Relaxed surfaces of HfTi5N4 (C2/m)

Miller indices refer to the conventional cell with roughly a = 13.1 Å, b = 3.1 Å, c = 6.2 Å, beta = 104.8°. A slab's termination, or an adsorbate's site, needn't be the most stable one. Unless it was free, the lattice is the bulk crystal's, which may come from another functional.

A (100) slab with OH added as an adsorbate (HHf4N16OTi20), relaxed in r2SCAN with the first 20 atoms held:
42
Lattice="6.1122 0 0 0 6.1277 0 0 0 25.5619" pbc="T T F"
N 0 2.759 6.273
N 3.056 2.759 6.273
Hf 1.528 1.166 6.368
Hf 4.584 1.166 6.368
N 0 5.711 6.356
N 3.056 5.711 6.356
Ti 1.528 4.229 6.628
Ti 4.584 4.229 6.628
N 1.528 1.18 8.448
N 4.584 1.18 8.448
Ti 0 2.621 8.436
Ti 3.056 2.621 8.436
Ti 0 5.882 8.545
Ti 3.056 5.882 8.545
N 0 2.789 10.449
N 3.056 2.789 10.449
Ti 1.528 4.217 10.421
Ti 4.584 4.217 10.421
Ti 1.528 1.341 10.517
Ti 4.584 1.341 10.517
Ti 6.111 5.867 12.541
Hf 3.056 2.816 12.609
Hf 6.111 2.808 12.616
N 1.528 4.406 12.573
N 4.583 4.407 12.573
Ti 3.056 5.873 12.57
N 1.527 1.203 12.655
N 4.584 1.202 12.655
N 3.055 2.816 14.749
Ti 1.52 4.278 14.729
Ti 4.59 4.276 14.734
Ti 1.523 1.367 14.758
Ti 4.59 1.367 14.761
N 0 2.824 14.792
Ti 3.056 5.754 16.524
Ti 3.058 3.033 16.72
Ti 0 2.872 16.833
Ti 6.106 5.831 16.796
N 1.501 4.377 16.908
N 4.61 4.376 16.899
O 6.086 1.269 18.155
H 0.769 1.259 18.702

A (100) slab with OH added as an adsorbate (HHf4N16OTi20), relaxed in r2SCAN with the first 20 atoms held:
42
Lattice="6.1122 0 0 0 6.1277 0 0 0 25.5619" pbc="T T F"
N 0 2.759 6.273
N 3.056 2.759 6.273
Hf 1.528 1.166 6.368
Hf 4.584 1.166 6.368
N 0 5.711 6.356
N 3.056 5.711 6.356
Ti 1.528 4.229 6.628
Ti 4.584 4.229 6.628
N 1.528 1.18 8.448
N 4.584 1.18 8.448
Ti 0 2.621 8.436
Ti 3.056 2.621 8.436
Ti 0 5.882 8.545
Ti 3.056 5.882 8.545
N 0 2.789 10.449
N 3.056 2.789 10.449
Ti 1.528 4.217 10.421
Ti 4.584 4.217 10.421
Ti 1.528 1.341 10.517
Ti 4.584 1.341 10.517
N 4.584 1.212 12.642
Hf 0.003 2.818 12.612
Hf 3.053 2.818 12.612
N 1.528 4.41 12.563
N 4.584 4.406 12.56
Ti 0.006 5.864 12.555
Ti 3.05 5.864 12.555
N 1.528 1.206 12.65
Ti 4.583 1.339 14.678
Ti 1.528 4.27 14.729
Ti 4.584 4.319 14.725
Ti 1.529 1.35 14.756
N 3.073 2.817 14.774
N 6.095 2.817 14.774
Ti 3.059 5.786 16.641
Ti 6.11 5.785 16.641
Ti 0.017 3.028 16.759
Ti 3.038 3.029 16.759
N 1.529 4.407 16.899
N 4.584 4.381 16.921
O 4.591 1.321 17.323
H 4.584 1.288 18.291

A (100) slab with OH added as an adsorbate (HHf4N16OTi20), relaxed in r2SCAN with the first 20 atoms held:
42
Lattice="6.1122 0 0 0 6.1277 0 0 0 25.5619" pbc="T T F"
N 1.528 4.393 6.163
N 4.584 4.393 6.163
Ti 0 3.015 6.316
Ti 3.056 3.015 6.316
Ti 0 5.777 6.471
Ti 3.056 5.777 6.471
Ti 1.528 1.38 8.283
Ti 4.584 1.38 8.283
N 0 2.829 8.299
N 3.056 2.829 8.299
Ti 1.528 4.295 8.34
Ti 4.584 4.295 8.34
N 1.528 1.213 10.388
N 4.584 1.213 10.388
Hf 0 2.815 10.453
Hf 3.056 2.815 10.453
N 1.528 4.417 10.517
N 4.584 4.417 10.517
Ti 0 5.879 10.453
Ti 3.056 5.879 10.453
Ti 1.528 1.338 12.525
Ti 4.584 1.336 12.539
N 0 2.795 12.605
N 3.056 2.795 12.605
Ti 1.528 4.216 12.659
Ti 4.584 4.211 12.659
Ti 0.025 5.908 14.513
Ti 3.031 5.908 14.513
N 1.528 1.181 14.642
N 4.584 1.177 14.61
Ti 0.02 2.589 14.618
Ti 3.036 2.589 14.618
Ti 1.528 4.227 16.408
Ti 4.584 4.222 16.422
N 3.061 5.705 16.642
N 6.108 5.705 16.642
Hf 4.584 1.159 16.68
N 3.062 2.767 16.734
N 6.106 2.767 16.734
Hf 1.528 1.164 16.997
O 1.526 1.096 18.964
H 1.52 1.655 19.737
